Relaxed surfaces of WNi2Co3 (P-62m)

Miller indices refer to the conventional cell with roughly a = 4.4 Å, c = 4.1 Å. A slab's termination, or an adsorbate's site, needn't be the most stable one. Unless it was free, the lattice is the bulk crystal's, which may come from another functional.

A (0001) slab (9 Co, 6 Ni and 3 W atoms, net moment 16.2 μB), relaxed in r2SCAN with the first 9 atoms held:
18
Lattice="4.3575 0 0 -2.1788 3.7737 0 0 0 25.1302" pbc="T T F"
Ni 2.179 1.258 6.147
Ni 0 2.516 6.147
W 0 0 6.194
Co 1.503 0 8.189
Co -0.752 1.302 8.189
Co 1.427 2.472 8.189
W 0 0 10.276
Ni 2.179 1.258 10.276
Ni 0 2.516 10.276
Co 1.529 0 12.354
Co -0.764 1.324 12.354
Co 1.414 2.45 12.354
W 0 0 14.436
Ni 2.179 1.258 14.431
Ni 0 2.516 14.431
Co 1.5 0 16.499
Co -0.75 1.299 16.499
Co 1.429 2.475 16.499

A (0001) slab with H2O added as an adsorbate (27 Co, 2 H, 18 Ni, 1 O and 9 W atoms, net moment 48.9 μB), relaxed in r2SCAN with the first 27 atoms held:
57
Lattice="0 7.5475 0 -6.5363 3.7737 0 0 0 25.1302" pbc="T T F"
Co -0.75 1.299 6.133
Co -2.929 2.475 6.133
Co -5.036 3.774 6.133
Co -0.679 3.774 6.133
Co -2.929 5.073 6.133
Co -5.108 6.248 6.133
Co -0.75 6.248 6.133
Co -2.857 7.547 6.133
Co -5.108 8.847 6.133
W 0 0 8.195
Ni -2.179 1.258 8.2
Ni -4.358 2.516 8.2
Ni 0 2.516 8.2
W -2.179 3.774 8.195
Ni -4.358 5.032 8.2
Ni 0 5.032 8.2
Ni -2.179 6.29 8.2
W -4.358 7.547 8.195
Co -0.765 1.325 10.276
Co -2.944 2.449 10.276
Co -5.006 3.774 10.276
Co -0.649 3.774 10.276
Co -2.944 5.099 10.276
Co -5.123 6.222 10.276
Co -0.765 6.222 10.276
Co -2.827 7.547 10.276
Co -5.123 8.873 10.276
W -2.178 3.773 12.34
W -4.357 7.547 12.348
Ni -2.177 1.257 12.36
Ni -4.359 2.518 12.361
Ni -0.001 2.513 12.36
Ni -4.359 5.028 12.361
Ni -0.001 5.032 12.359
Ni -2.177 6.288 12.36
W -0.001 7.547 12.354
Co -2.932 2.472 14.432
Co -0.672 3.772 14.434
Co -2.932 5.073 14.432
Co -5.113 6.241 14.43
Co -2.849 7.546 14.436
Co -5.112 8.851 14.431
Co -0.749 1.295 14.459
Co -5.051 3.772 14.463
Co -0.749 6.248 14.458
W -2.176 3.772 16.426
W -4.361 7.546 16.421
Ni -4.347 5.039 16.468
Ni -6.533 6.294 16.479
Ni -2.184 6.287 16.479
Ni -6.533 8.799 16.48
Ni -2.184 8.805 16.48
Ni -4.347 10.052 16.468
W -0.004 7.545 16.552
O -6.352 3.788 18.79
H -5.843 4.599 18.952
H -5.746 10.596 18.959

A (0001) slab with NH3 added as an adsorbate (27 Co, 3 H, 1 N, 18 Ni and 9 W atoms, net moment 48.9 μB), relaxed in r2SCAN with the first 27 atoms held:
58
Lattice="0 7.5475 0 -6.5363 3.7737 0 0 0 25.1302" pbc="T T F"
Co -0.75 1.299 6.133
Co -2.929 2.475 6.133
Co -5.036 3.774 6.133
Co -0.679 3.774 6.133
Co -2.929 5.073 6.133
Co -5.108 6.248 6.133
Co -0.75 6.248 6.133
Co -2.857 7.547 6.133
Co -5.108 8.847 6.133
W 0 0 8.195
Ni -2.179 1.258 8.2
Ni -4.358 2.516 8.2
Ni 0 2.516 8.2
W -2.179 3.774 8.195
Ni -4.358 5.032 8.2
Ni 0 5.032 8.2
Ni -2.179 6.29 8.2
W -4.358 7.547 8.195
Co -0.765 1.325 10.276
Co -2.944 2.449 10.276
Co -5.006 3.774 10.276
Co -0.649 3.774 10.276
Co -2.944 5.099 10.276
Co -5.123 6.222 10.276
Co -0.765 6.222 10.276
Co -2.827 7.547 10.276
Co -5.123 8.873 10.276
W -2.179 3.774 12.341
W -4.357 7.547 12.348
W 0 0 12.356
Ni -2.177 1.258 12.36
Ni -4.358 2.518 12.36
Ni -0.001 2.514 12.36
Ni -4.358 5.029 12.36
Ni -0.001 5.033 12.36
Ni -2.177 6.289 12.36
Co -2.931 2.469 14.432
Co -0.673 3.773 14.432
Co -2.931 5.077 14.432
Co -5.112 6.239 14.432
Co -2.848 7.547 14.432
Co -5.112 8.855 14.432
Co -0.748 1.295 14.459
Co -5.04 3.773 14.459
Co -0.748 6.251 14.459
W -2.179 3.773 16.425
W -4.357 7.547 16.417
Ni -4.351 5.037 16.477
Ni -6.534 6.297 16.477
Ni -2.187 6.287 16.477
Ni -6.534 8.797 16.477
Ni -2.187 8.807 16.477
Ni -4.351 10.057 16.477
W 0 -0.001 16.573
N 0 7.546 18.817
H -6.079 4.612 19.155
H -0.957 7.522 19.153
H -6.038 10.503 19.155
